Relaxed surfaces of Ag42Rb5 (P-3)

Miller indices refer to the conventional cell with roughly a = 5.0 Å, c = 53.8 Å. A slab's termination, or an adsorbate's site, needn't be the most stable one. Unless it was free, the lattice is the bulk crystal's, which may come from another functional.

A (10-11) slab (126 Ag and 15 Rb atoms), relaxed in r2SCAN+rVV10 with the first 77 atoms held:
141
Lattice="4.9704 0 0 2.4852 53.8389 0 0 0 31.2631" pbc="T T F"
Ag 5.808 37.82 12.241
Ag 2.485 2.962 12.34
Rb 4.97 22.173 12.441
Ag 0.829 5.32 12.529
Ag 4.144 40.191 12.45
Ag 2.485 42.539 12.635
Ag 4.143 7.677 12.718
Ag 5.799 44.9 12.824
Ag 2.485 10.032 12.907
Ag 4.142 47.257 13.014
Ag 0.833 12.386 13.095
Ag 2.485 49.614 13.203
Ag 4.16 14.758 13.285
Rb 4.97 34.692 13.445
Ag 5.799 51.972 13.391
Rb 2.485 17.771 13.527
Ag 1.657 0.49 13.581
Ag 3.296 37.704 13.687
Ag 4.97 2.848 13.77
Ag 6.623 40.077 13.877
Ag 3.313 5.206 13.959
Ag 1.657 7.562 14.149
Ag 4.97 42.43 14.066
Ag 4.97 9.923 14.337
Ag 3.313 44.785 14.255
Ag 6.627 47.142 14.444
Ag 3.312 12.271 14.522
Rb 2.485 30.289 14.531
Ag 4.97 49.501 14.633
Ag 1.648 14.642 14.732
Ag 3.313 51.857 14.822
Ag 4.142 0.376 15.011
Ag 5.808 37.588 15.132
Ag 2.485 2.733 15.2
Ag 4.144 39.962 15.304
Ag 0.828 5.091 15.39
Ag 2.485 42.309 15.496
Ag 4.142 7.448 15.578
Rb 4.97 26.059 15.632
Ag 5.799 44.67 15.685
Ag 2.485 9.809 15.768
Ag 4.142 47.027 15.874
Ag 0.826 12.156 15.96
Ag 4.133 14.53 16.131
Ag 2.485 49.385 16.063
Ag 5.799 51.742 16.252
Ag 1.657 0.261 16.441
Ag 3.322 37.476 16.531
Ag 4.97 2.617 16.63
Rb 2.485 21.829 16.732
Ag 6.629 39.847 16.741
Ag 3.314 4.976 16.819
Ag 4.97 42.195 16.926
Ag 1.658 7.333 17.008
Ag 3.314 44.556 17.114
Ag 4.97 9.688 17.197
Ag 6.627 46.912 17.305
Ag 3.318 12.042 17.386
Ag 4.97 49.27 17.493
Ag 1.675 14.414 17.576
Rb 2.485 34.348 17.736
Ag 3.314 51.628 17.682
Rb 4.97 17.426 17.818
Ag 4.142 0.146 17.872
Ag 5.781 37.36 17.978
Ag 2.485 2.504 18.061
Ag 0.828 4.862 18.249
Ag 4.138 39.732 18.168
Ag 4.142 7.218 18.439
Ag 2.485 42.086 18.357
Ag 5.798 44.441 18.546
Ag 2.485 9.579 18.628
Ag 4.142 46.798 18.734
Ag 0.826 11.927 18.813
Rb 4.97 29.945 18.822
Ag 2.485 49.156 18.924
Ag 4.133 14.298 19.022
Ag 3.072 38.531 8.257
Rb 2.6 35.177 9.133
Ag 5.611 38.169 9.453
Ag 4.152 40.611 9.625
Ag 2.45 42.855 9.818
Ag 5.774 45.182 10.013
Rb 5.027 30.711 10.177
Ag 4.122 47.516 10.207
Ag 2.473 49.864 10.392
Ag 5.79 52.213 10.583
Ag 1.657 0.736 10.777
Ag 3.262 37.97 10.92
Ag 6.628 40.368 10.944
Ag 4.972 3.086 10.978
Ag 3.312 5.43 11.171
Ag 4.959 42.723 11.178
Rb 2.512 26.405 11.284
Ag 3.296 45.056 11.349
Ag 1.663 7.78 11.36
Ag 4.976 10.126 11.547
Ag 6.613 47.403 11.534
Ag 3.353 12.462 11.722
Ag 4.962 49.753 11.723
Ag 3.309 52.103 11.905
Ag 1.677 14.717 11.957
Ag 4.142 0.615 12.098
Ag 5.801 51.51 19.107
Ag 1.662 0.021 19.295
Ag 3.303 37.391 19.332
Ag 4.977 2.37 19.484
Ag 3.325 4.723 19.671
Ag 6.563 39.606 19.658
Ag 4.956 42.002 19.839
Ag 1.672 7.072 19.863
Ag 4.984 9.409 20.045
Rb 2.508 25.733 19.993
Ag 3.304 44.338 20.031
Ag 3.319 11.753 20.225
Ag 6.624 46.69 20.217
Ag 1.657 14.173 20.373
Ag 4.971 49.037 20.404
Ag 3.318 51.385 20.595
Ag 6.639 53.73 20.784
Ag 4.077 39.601 20.944
Ag 2.501 2.237 20.967
Rb 5.03 21.439 21.074
Ag 0.851 4.578 21.156
Ag 2.441 41.902 21.166
Ag 4.171 6.913 21.346
Ag 5.784 44.242 21.363
Ag 2.526 9.248 21.541
Ag 4.138 46.591 21.543
Ag 0.87 11.553 21.681
Ag 2.485 48.929 21.736
Ag 4.217 13.929 21.832
Ag 5.803 51.279 21.921
Rb 2.657 16.984 22.096
Ag 4.156 53.621 22.11
Ag 4.99 2.125 22.299
Ag 3.338 4.46 22.488
Ag 1.695 6.797 22.681
Ag 5.012 9.12 22.869
Ag 3.397 11.462 23.042
Ag 1.728 13.718 23.111

A (10-10) slab (126 Ag and 15 Rb atoms), relaxed in r2SCAN+rVV10 with the first 78 atoms held:
141
Lattice="4.9704 0 0 0 53.6665 0 0 0 30.2642" pbc="T T F"
Ag 4.142 1.183 12.27
Ag 2.485 3.548 12.27
Ag 0.828 5.913 12.27
Ag 4.142 8.277 12.271
Ag 2.485 10.646 12.27
Ag 0.826 13.001 12.267
Ag 4.133 15.381 12.286
Rb 2.485 26.833 12.27
Ag 0.837 38.286 12.255
Ag 4.144 40.666 12.274
Ag 2.485 43.021 12.27
Ag 0.829 45.389 12.27
Ag 4.142 47.754 12.271
Ag 2.485 50.119 12.27
Ag 0.829 52.484 12.27
Ag 1.657 1.183 13.705
Ag 0 3.548 13.705
Ag 3.313 5.913 13.706
Ag 1.656 8.277 13.705
Ag 0 10.646 13.705
Ag 3.311 13.001 13.709
Ag 1.648 15.381 13.69
Rb 0 22.705 13.705
Rb 0 35.263 13.705
Ag 3.296 38.286 13.705
Ag 1.653 40.666 13.705
Ag 0 43.027 13.705
Ag 3.313 45.389 13.705
Ag 1.656 47.754 13.705
Ag 0 50.12 13.705
Ag 3.313 52.484 13.705
Ag 4.142 1.183 15.14
Ag 2.485 3.547 15.14
Ag 0.829 5.913 15.14
Ag 4.143 8.277 15.14
Ag 2.485 10.64 15.14
Ag 0.833 13.001 15.14
Ag 4.16 15.381 15.14
Rb 2.485 18.403 15.14
Rb 2.485 30.962 15.14
Ag 4.144 40.666 15.136
Ag 2.485 43.02 15.14
Ag 0.829 45.389 15.141
Ag 4.142 47.754 15.14
Ag 2.485 50.119 15.14
Ag 0.828 52.484 15.14
Ag 0.838 38.286 15.156
Ag 1.657 1.183 16.575
Ag 0 3.548 16.575
Ag 3.313 5.913 16.574
Ag 1.657 8.277 16.576
Ag 0 10.646 16.575
Ag 3.312 13.001 16.571
Ag 1.648 15.381 16.591
Rb 0 26.833 16.575
Ag 3.322 38.286 16.559
Ag 1.659 40.666 16.578
Ag 0 43.021 16.575
Ag 3.314 45.389 16.574
Ag 1.657 47.754 16.575
Ag 0 50.119 16.575
Ag 3.314 52.484 16.575
Ag 4.142 1.183 18.009
Ag 2.485 3.548 18.01
Ag 0.828 5.913 18.01
Ag 4.142 8.277 18.009
Ag 2.485 10.646 18.01
Ag 0.826 13.001 18.013
Ag 4.133 15.381 17.994
Rb 2.485 22.705 18.01
Rb 2.485 35.263 18.01
Ag 0.81 38.286 18.01
Ag 4.138 40.666 18.01
Ag 2.485 43.027 18.01
Ag 0.828 45.389 18.01
Ag 4.142 47.754 18.01
Ag 2.485 50.12 18.01
Ag 0.828 52.484 18.01
Ag 3.077 38.669 8.226
Ag 4.144 1.178 9.449
Ag 0.84 5.883 9.449
Ag 4.167 8.231 9.447
Ag 2.512 10.566 9.44
Ag 0.897 12.915 9.442
Rb 2.563 35.398 9.369
Ag 0.645 38.414 9.448
Ag 4.151 40.857 9.424
Ag 2.45 43.109 9.436
Ag 0.805 45.444 9.445
Ag 2.477 50.137 9.447
Ag 0.825 52.489 9.449
Ag 2.493 3.532 9.451
Ag 4.202 15.177 9.528
Ag 4.124 47.784 9.451
Rb 0.027 31.015 10.749
Ag 1.658 1.179 10.783
Ag 0.005 3.535 10.784
Ag 3.323 5.893 10.784
Ag 1.672 8.243 10.786
Ag 0.026 10.592 10.776
Ag 3.343 12.906 10.801
Ag 1.72 15.294 10.833
Rb 0.147 18.352 10.833
Ag 1.658 40.722 10.759
Ag 4.96 43.087 10.803
Ag 3.297 45.425 10.787
Ag 1.644 47.778 10.784
Ag 4.965 50.134 10.785
Ag 3.311 52.488 10.78
Ag 3.263 38.327 10.926
Ag 1.717 15.29 19.446
Ag 3.303 38.425 19.358
Ag 1.661 1.177 19.499
Ag 0.006 3.535 19.495
Ag 3.324 5.89 19.496
Ag 1.673 8.24 19.495
Ag 0.027 10.588 19.504
Ag 3.344 12.901 19.478
Rb 0.112 18.353 19.485
Rb 4.96 30.875 19.543
Ag 1.592 40.659 19.506
Ag 4.955 43.063 19.495
Ag 3.303 45.408 19.499
Ag 1.652 47.769 19.496
Ag 4.968 50.126 19.495
Ag 3.313 52.486 19.499
Ag 4.148 1.175 20.829
Ag 2.495 3.53 20.83
Ag 0.841 5.879 20.833
Ag 4.168 8.229 20.834
Ag 2.514 10.56 20.841
Ag 0.901 12.911 20.839
Ag 4.198 15.163 20.757
Ag 4.077 40.758 20.787
Ag 2.439 43.071 20.824
Ag 0.812 45.419 20.834
Ag 4.135 47.778 20.825
Ag 2.481 50.126 20.83
Ag 0.827 52.488 20.828
Rb 2.465 26.691 21.015
Rb 4.932 22.476 22.367

A (01-11) slab (126 Ag and 15 Rb atoms), relaxed in r2SCAN+rVV10:
141
Lattice="4.9704 0 0 -2.4852 53.8389 0 0 0 28.5835" pbc="T T F"
Ag -1.657 52.377 8.009
Ag 0.017 50.081 8.14
Rb 2.886 31.094 8.182
Ag 1.677 47.754 8.292
Ag 3.32 12.602 8.43
Ag 1.707 14.941 8.458
Ag -1.635 45.432 8.458
Ag -0.023 10.273 8.564
Ag 0.031 43.115 8.618
Ag 1.63 7.956 8.712
Ag 1.657 40.784 8.804
Ag 3.28 5.633 8.874
Ag -0.039 3.312 9.022
Ag -1.671 38.497 9.108
Ag 1.619 0.996 9.152
Ag 0.828 52.537 9.286
Ag 2.485 50.169 9.48
Ag -0.807 47.848 9.636
Ag 4.181 14.962 9.72
Ag 0.823 12.676 9.78
Rb 3.696 18.148 9.849
Rb 0.121 26.955 9.841
Ag 0.857 45.522 9.799
Ag 2.461 10.373 9.901
Ag 2.514 43.197 9.957
Ag 4.11 8.051 10.057
Rb 1.485 35.462 10.127
Ag 0.796 5.727 10.21
Ag -0.811 40.903 10.152
Ag 2.448 3.397 10.368
Ag 0.808 38.612 10.408
Ag 4.114 1.083 10.535
Ag -1.67 52.609 10.784
Ag 0.013 50.275 10.969
Ag 1.685 47.942 11.127
Ag 1.626 15.342 11.163
Ag 3.247 12.839 11.275
Ag -1.616 45.61 11.29
Ag -0.049 10.505 11.397
Ag 1.613 8.169 11.543
Ag 0.051 43.277 11.457
Rb 2.374 22.775 11.569
Ag 3.279 5.84 11.705
Ag 1.728 40.952 11.653
Ag -0.031 3.507 11.858
Ag -1.623 38.458 11.857
Ag 1.649 1.193 12.036
Ag 0.831 52.702 12.218
Ag 2.509 50.37 12.395
Ag 4.107 15.415 12.535
Rb 0.204 31.18 12.567
Ag -0.796 48.036 12.56
Ag 0.762 12.976 12.654
Ag 0.877 45.7 12.721
Ag 2.424 10.615 12.823
Ag 2.547 43.366 12.888
Ag 4.091 8.281 12.976
Ag -0.759 41.003 13.038
Ag 0.792 5.943 13.131
Ag 0.876 38.581 13.231
Ag 2.457 3.615 13.3
Ag 4.132 1.284 13.468
Ag -1.651 52.8 13.656
Ag 0.027 50.468 13.844
Ag 1.63 15.36 13.946
Ag 1.692 48.131 14.002
Ag 3.269 13.063 14.099
Rb 0.977 18.523 14.13
Ag -1.602 45.802 14.165
Ag -0.059 10.73 14.261
Rb 2.485 27.092 14.292
Ag 0.059 43.453 14.323
Ag 1.602 8.381 14.418
Rb -0.977 35.66 14.454
Ag 1.701 41.12 14.484
Ag 3.279 6.052 14.582
Ag -1.63 38.823 14.638
Ag -0.027 3.715 14.739
Ag 1.651 1.383 14.927
Ag 0.838 52.899 15.116
Ag 2.514 50.568 15.283
Ag 4.095 15.602 15.353
Ag 0.759 13.18 15.546
Ag -0.792 48.24 15.452
Ag 0.879 45.902 15.608
Ag 2.423 10.817 15.695
Ag 2.547 43.568 15.761
Ag 4.094 8.484 15.863
Ag -0.762 41.207 15.929
Ag 0.796 6.147 16.023
Rb -0.204 23.003 16.017
Ag 0.863 38.768 16.049
Ag 2.462 3.813 16.189
Ag 4.139 1.481 16.365
Ag -1.649 52.99 16.548
Ag 1.623 15.725 16.726
Ag 0.031 50.676 16.725
Ag 3.242 13.231 16.93
Ag 1.691 48.343 16.879
Rb 2.596 31.408 17.014
Ag -1.613 46.014 17.041
Ag -0.051 10.906 17.126
Ag 0.049 43.678 17.187
Ag 1.616 8.573 17.293
Ag 1.723 41.344 17.308
Ag -1.626 38.841 17.42
Ag 3.286 6.241 17.457
Ag -0.013 3.908 17.615
Ag 1.67 1.574 17.8
Ag 0.856 53.1 18.048
Ag 4.162 15.571 18.176
Ag 2.523 50.786 18.215
Ag 0.811 13.28 18.431
Ag -0.796 48.456 18.374
Rb 3.486 18.721 18.457
Ag 0.861 46.132 18.526
Ag 2.457 10.986 18.626
Rb -0.121 27.228 18.743
Rb 1.275 36.035 18.734
Ag 2.51 43.81 18.683
Ag 4.114 8.661 18.784
Ag -0.823 41.507 18.803
Ag 0.807 6.335 18.947
Ag 0.79 39.221 18.864
Ag 2.486 4.014 19.103
Ag 4.143 1.646 19.298
Ag -1.619 53.187 19.431
Ag 1.671 15.686 19.475
Ag 0.039 50.872 19.561
Ag 1.69 48.55 19.709
Ag 3.313 13.399 19.78
Ag -1.63 46.227 19.872
Ag -0.031 11.068 19.965
Ag 0.023 43.91 20.019
Ag 1.635 8.751 20.126
Ag -1.707 39.242 20.126
Ag 1.65 41.581 20.154
Ag 3.293 6.429 20.292
Ag -0.017 4.102 20.444
Rb 2.085 23.089 20.402
Ag 1.657 1.806 20.575

A (01-12) slab (126 Ag and 15 Rb atoms), relaxed in r2SCAN+rVV10 with the first 83 atoms held:
141
Lattice="4.9704 0 0 0 54.3527 0 0 0 31.7482" pbc="T T F"
Ag 1.648 16.093 12.2
Ag 0.828 6.52 12.298
Ag 0 51.304 12.38
Ag 4.138 41.743 12.461
Ag 3.311 13.746 12.596
Ag 2.485 4.185 12.673
Ag 0.81 39.393 12.838
Ag 1.657 48.969 12.754
Ag 4.142 1.849 13.048
Ag 0 11.421 12.966
Ag 3.314 46.634 13.13
Rb 2.485 19.307 13.154
Rb 0 27.858 13.235
Ag 1.656 9.082 13.34
Rb 2.485 36.409 13.316
Ag 0.829 53.867 13.422
Ag 0 44.295 13.505
Ag 4.16 16.323 13.632
Ag 3.313 6.747 13.716
Ag 2.485 51.532 13.797
Ag 1.659 41.97 13.874
Ag 0.833 13.973 14.009
Ag 0 4.412 14.09
Ag 4.142 49.196 14.172
Ag 3.323 39.623 14.27
Ag 2.485 11.642 14.383
Ag 1.657 2.077 14.464
Ag 0.829 46.861 14.545
Ag 4.143 9.309 14.757
Ag 3.313 54.094 14.839
Ag 2.485 44.523 14.921
Ag 0.829 6.975 15.132
Ag 1.648 16.553 15.065
Ag 0 51.76 15.214
Rb 2.485 24.009 15.306
Ag 4.144 42.198 15.298
Ag 3.312 14.2 15.422
Rb 0 32.389 15.415
Ag 2.485 4.638 15.507
Ag 1.656 49.423 15.588
Ag 0.837 39.845 15.656
Ag 0 11.875 15.799
Ag 4.142 2.304 15.881
Ag 3.313 47.089 15.963
Ag 1.657 9.537 16.175
Ag 0 44.756 16.337
Ag 0.828 54.321 16.256
Ag 3.313 7.202 16.548
Ag 4.133 16.775 16.45
Ag 2.485 51.986 16.63
Ag 1.653 42.425 16.711
Ag 0.826 14.428 16.846
Ag 0 4.866 16.923
Ag 4.142 49.651 17.005
Ag 3.296 40.075 17.088
Ag 2.485 12.103 17.216
Ag 1.657 2.531 17.298
Rb 0 19.989 17.404
Ag 0.829 47.316 17.38
Rb 2.485 28.54 17.485
Ag 4.142 9.764 17.59
Rb 0 37.091 17.567
Ag 3.314 0.196 17.672
Ag 2.485 44.977 17.755
Ag 1.675 17.005 17.882
Ag 0.828 7.429 17.966
Ag 0 52.213 18.047
Ag 4.144 42.652 18.124
Ag 2.485 5.094 18.34
Ag 3.318 14.655 18.259
Ag 1.657 49.878 18.422
Ag 0.838 40.305 18.52
Ag 0 12.323 18.633
Ag 4.142 2.758 18.714
Ag 3.314 47.543 18.796
Ag 1.658 9.991 19.007
Ag 0.828 0.423 19.089
Ag 0 45.205 19.171
Ag 4.133 17.235 19.315
Ag 3.314 7.656 19.382
Ag 1.659 42.88 19.548
Ag 2.485 52.442 19.464
Rb 0 24.691 19.556
Ag 4.215 15.218 8.167
Ag 0.907 12.969 8.415
Ag 2.523 10.648 8.771
Rb 0.153 18.552 8.944
Rb 2.449 27.314 8.914
Ag 4.174 8.341 9.142
Ag 1.732 15.527 9.424
Ag 0.847 6.023 9.517
Ag 3.352 13.165 9.763
Ag 2.499 3.705 9.893
Ag 0.035 10.876 10.083
Ag 4.153 1.381 10.267
Ag 1.681 8.563 10.459
Ag 0.829 53.397 10.647
Ag 3.328 6.247 10.833
Ag 4.142 15.868 10.863
Rb 4.955 23.326 10.875
Ag 2.485 51.069 11.03
Rb 2.44 31.719 11.056
Ag 0.01 3.925 11.209
Ag 0.834 13.47 11.2
Ag 4.145 48.747 11.413
Ag 1.663 1.597 11.581
Ag 2.495 11.148 11.564
Ag 3.27 39.309 11.566
Ag 0.832 46.416 11.786
Ag 4.151 8.834 11.929
Ag 3.314 53.622 11.951
Ag 2.488 44.083 12.152
Ag 0.834 14.89 19.608
Ag 0.001 5.334 19.808
Rb 2.54 33.072 19.823
Ag 4.135 50.116 19.829
Ag 3.323 40.492 19.868
Ag 2.477 12.544 19.976
Ag 1.654 3.006 20.184
Ag 0.818 47.796 20.209
Ag 4.141 10.212 20.351
Ag 3.306 0.674 20.557
Ag 2.466 45.473 20.576
Ag 0.828 7.887 20.731
Ag 4.136 43.176 20.919
Ag 4.961 52.7 20.928
Ag 2.487 5.558 21.115
Ag 0.791 40.824 21.314
Ag 1.642 50.376 21.302
Ag 4.136 3.219 21.495
Ag 3.29 48.052 21.679
Rb 2.359 37.801 21.805
Ag 0.817 0.893 21.868
Ag 4.94 45.747 22.047
Ag 2.472 52.915 22.246
Ag 1.581 43.38 22.427
Ag 3.289 41.15 22.588
Ag 4.124 50.598 22.611
Ag 0.8 48.277 22.997
Ag 2.428 45.955 23.357
Ag 4.063 43.659 23.666

A (10-10) slab (126 Ag and 15 Rb atoms), relaxed in r2SCAN+rVV10 with the first 47 atoms held:
141
Lattice="4.9704 0 0 0 53.6665 0 0 0 27.386" pbc="T T F"
Ag 4.142 1.183 12.258
Ag 2.485 3.547 12.258
Ag 0.829 5.913 12.258
Ag 4.143 8.277 12.258
Ag 2.485 10.64 12.258
Ag 0.833 13.001 12.258
Ag 4.16 15.381 12.258
Rb 2.485 18.403 12.258
Rb 2.485 30.962 12.258
Ag 0.838 38.286 12.274
Ag 4.144 40.666 12.255
Ag 2.485 43.02 12.258
Ag 0.829 45.389 12.259
Ag 4.142 47.754 12.258
Ag 2.485 50.119 12.258
Ag 0.828 52.484 12.258
Ag 1.657 1.183 13.693
Ag 0 3.548 13.693
Ag 3.313 5.913 13.693
Ag 1.657 8.277 13.694
Ag 0 10.646 13.693
Ag 3.312 13.001 13.689
Ag 1.648 15.381 13.709
Rb 0 26.833 13.693
Ag 3.322 38.286 13.677
Ag 1.659 40.666 13.697
Ag 0 43.021 13.693
Ag 3.314 45.389 13.692
Ag 1.657 47.754 13.693
Ag 0 50.119 13.693
Ag 3.314 52.484 13.693
Ag 4.142 1.183 15.128
Ag 2.485 3.548 15.128
Ag 0.828 5.913 15.128
Ag 4.142 8.277 15.127
Ag 2.485 10.646 15.128
Ag 0.826 13.001 15.131
Ag 4.133 15.381 15.112
Rb 2.485 22.705 15.128
Rb 2.485 35.263 15.128
Ag 0.81 38.286 15.128
Ag 4.138 40.666 15.128
Ag 2.485 43.027 15.128
Ag 0.828 45.389 15.128
Ag 4.142 47.754 15.128
Ag 2.485 50.12 15.128
Ag 0.828 52.484 15.128
Rb 4.237 17.813 7.423
Rb 4.757 31.191 7.833
Ag 1.659 1.181 8.003
Ag 0.008 3.532 8.002
Ag 3.326 5.878 8.004
Ag 1.681 8.227 7.999
Ag 0.022 10.565 7.992
Ag 3.374 12.936 8.003
Ag 1.607 40.781 7.999
Ag 4.937 43.121 7.997
Ag 3.283 45.455 7.997
Ag 1.638 47.802 8.004
Ag 4.958 50.147 8.001
Ag 3.305 52.496 8.003
Ag 1.729 15.249 8.137
Ag 3.237 38.447 8.151
Rb 2.405 26.957 9.228
Ag 4.144 1.181 9.332
Ag 2.491 3.532 9.339
Ag 0.841 5.885 9.337
Ag 4.16 8.233 9.334
Ag 2.512 10.584 9.319
Ag 0.863 12.899 9.345
Ag 2.454 43.104 9.33
Ag 0.805 45.448 9.336
Ag 4.125 47.795 9.336
Ag 2.475 50.144 9.339
Ag 0.822 52.495 9.335
Ag 0.772 38.47 9.42
Ag 4.104 40.779 9.352
Ag 4.198 15.246 9.467
Rb 0.029 22.642 10.519
Rb 0.354 35.324 10.497
Ag 1.657 1.181 10.829
Ag 0.002 3.538 10.827
Ag 3.32 5.901 10.83
Ag 1.667 8.257 10.826
Ag 0.013 10.603 10.827
Ag 3.319 12.935 10.843
Ag 1.653 40.733 10.846
Ag 4.956 43.07 10.828
Ag 3.301 45.419 10.826
Ag 1.647 47.773 10.831
Ag 4.965 50.134 10.828
Ag 3.31 52.492 10.829
Ag 1.675 15.347 10.881
Ag 3.286 38.28 10.885
Ag 3.318 12.934 16.54
Ag 1.684 15.386 16.501
Ag 3.296 38.319 16.505
Ag 1.652 40.731 16.543
Ag 1.66 1.174 16.557
Ag 0.005 3.532 16.558
Ag 3.324 5.894 16.555
Ag 1.669 8.248 16.56
Ag 0.014 10.597 16.558
Ag 4.958 43.063 16.559
Ag 3.303 45.41 16.56
Ag 1.65 47.766 16.556
Ag 4.969 50.128 16.559
Ag 3.313 52.486 16.557
Rb 4.616 18.343 16.889
Rb 4.941 31.024 16.867
Ag 0.772 38.42 17.919
Ag 2.496 3.523 18.047
Ag 0.846 5.871 18.05
Ag 0.866 12.888 18.034
Ag 4.198 15.197 17.966
Ag 4.107 40.767 18.041
Ag 4.13 47.781 18.049
Ag 2.479 50.135 18.047
Ag 4.148 1.172 18.051
Ag 4.166 8.219 18.05
Ag 2.516 10.562 18.056
Ag 2.458 43.083 18.067
Ag 0.81 45.434 18.052
Ag 0.827 52.485 18.054
Rb 2.565 26.71 18.158
Ag 1.733 15.22 19.234
Ag 3.242 38.417 19.249
Ag 1.665 1.17 19.383
Ag 0.013 3.52 19.384
Ag 3.332 5.864 19.382
Ag 1.687 8.212 19.389
Ag 0.033 10.545 19.389
Ag 3.363 12.886 19.387
Ag 1.597 40.73 19.383
Ag 4.949 43.101 19.394
Ag 3.289 45.44 19.387
Ag 1.645 47.788 19.382
Ag 4.962 50.135 19.384
Ag 3.312 52.485 19.383
Rb 0.213 22.476 19.553
Rb 0.734 35.853 19.963

A (10-10) slab (126 Ag and 15 Rb atoms), relaxed in r2SCAN+rVV10:
141
Lattice="4.9704 0 0 0 54.3527 0 0 0 28.5417" pbc="T T F"
Ag 3.335 12.368 7.476
Ag 4.951 10.073 7.863
Ag 2.456 2.889 7.982
Rb 4.794 31.848 8.155
Ag 1.602 7.774 8.323
Ag 4.124 0.63 8.429
Ag 4.149 14.931 8.463
Ag 1.72 47.787 8.556
Ag 0.848 12.659 8.699
Ag 3.245 5.484 8.776
Ag 0.811 52.692 8.899
Ag 2.841 41.656 8.967
Ag 3.391 45.493 9.009
Ag 4.939 3.225 9.226
Ag 2.449 10.33 9.167
Rb 0.5 36.769 9.191
Ag 0.483 40.31 9.344
Ag 2.477 50.402 9.349
Ag 0.21 43.177 9.437
Ag 4.088 8.043 9.635
Ag 1.624 0.899 9.74
Ag 1.66 15.19 9.744
Ag 4.188 48.134 9.789
Rb 2.375 27.702 9.851
Rb 2.383 18.457 10.025
Ag 0.77 5.764 10.128
Ag 3.292 12.925 10.194
Ag 3.296 52.967 10.216
Ag 0.871 45.822 10.311
Ag 2.989 39.186 10.373
Ag 4.937 10.646 10.632
Ag 2.441 3.503 10.698
Ag 4.965 50.694 10.706
Ag 2.562 43.626 10.878
Ag 1.604 8.351 11.099
Ag 4.181 15.647 11.14
Ag 4.122 1.214 11.202
Ag 1.675 48.444 11.267
Rb 4.839 23.437 11.503
Ag 4.144 41.425 11.475
Ag 3.277 6.082 11.599
Ag 0.8 13.237 11.589
Ag 0.822 53.284 11.681
Ag 3.372 46.194 11.792
Ag 0.656 39.047 11.873
Ag 2.444 10.938 12.032
Ag 4.939 3.796 12.103
Ag 2.502 51.021 12.178
Ag 0.077 43.93 12.287
Ag 4.086 8.65 12.511
Ag 1.685 15.941 12.516
Rb 2.449 32.106 12.481
Ag 1.645 1.516 12.602
Ag 4.178 48.75 12.684
Ag 1.66 41.623 12.78
Ag 3.286 13.557 12.946
Ag 0.789 6.371 13.007
Ag 3.313 53.591 13.096
Ag 3.183 39.265 13.229
Ag 0.894 46.478 13.195
Ag 4.913 11.241 13.446
Ag 2.458 4.096 13.517
Ag 0.021 51.318 13.591
Ag 2.547 44.18 13.699
Ag 1.595 8.949 13.924
Ag 4.183 16.158 13.888
Ag 4.136 1.82 14.031
Rb 4.778 36.358 14.145
Ag 1.696 49.045 14.099
Ag 4.155 41.876 14.199
Ag 0.815 13.84 14.343
Rb 0 27.858 14.271
Ag 3.274 6.671 14.443
Rb 0.192 19.358 14.397
Ag 0.835 53.896 14.511
Ag 3.375 46.767 14.617
Ag 0.788 39.559 14.654
Ag 2.423 11.536 14.842
Ag 4.95 4.398 14.951
Ag 2.512 51.621 15.025
Ag 0.057 44.475 15.096
Ag 4.076 9.239 15.347
Ag 1.787 16.451 15.313
Ag 1.657 2.126 15.445
Ag 4.181 49.345 15.535
Ag 1.685 42.159 15.596
Ag 3.31 14.093 15.762
Ag 0.792 6.966 15.858
Ag 3.325 54.2 15.94
Ag 3.286 39.775 16.026
Ag 0.885 47.067 16.031
Rb 2.521 23.61 16.061
Ag 4.893 11.787 16.255
Ag 2.468 4.695 16.364
Ag 0.031 51.92 16.438
Ag 2.526 44.779 16.509
Ag 1.598 9.522 16.75
Ag 4.314 16.669 16.669
Ag 4.149 2.433 16.861
Ag 1.694 49.635 16.943
Rb 0.132 32.279 17.038
Ag 4.17 42.479 16.953
Ag 0.826 14.291 17.067
Ag 0.848 0.15 17.339
Ag 3.295 7.272 17.274
Ag 0.789 40.069 17.402
Ag 3.366 47.365 17.442
Ag 2.409 12.091 17.663
Ag 0.005 5.023 17.836
Ag 2.53 52.213 17.844
Ag 0.034 45.07 17.909
Ag 4.1 9.894 18.23
Ag 1.981 16.53 18.168
Ag 1.674 2.749 18.326
Ag 1.678 42.792 18.348
Ag 4.2 49.953 18.414
Rb 2.587 37.259 18.517
Rb 2.595 28.014 18.691
Ag 3.347 0.465 18.802
Ag 0.783 7.582 18.753
Ag 3.31 40.526 18.798
Ag 0.883 47.674 18.907
Ag 4.761 12.54 19.104
Ag 2.494 5.314 19.193
Ag 4.488 15.406 19.198
Ag 0.031 52.491 19.316
Rb 4.47 18.948 19.35
Ag 2.522 45.386 19.375
Ag 1.579 10.224 19.533
Ag 4.159 3.025 19.643
Ag 2.129 14.061 19.575
Ag 4.123 43.057 19.843
Ag 1.725 50.232 19.766
Ag 3.251 7.929 19.986
Ag 0.846 0.734 20.112
Ag 0.822 40.785 20.079
Ag 3.369 47.943 20.219
Rb 0.176 23.869 20.387
Ag 2.514 52.827 20.56
Ag 0.019 45.643 20.679
Ag 1.635 43.348 21.066
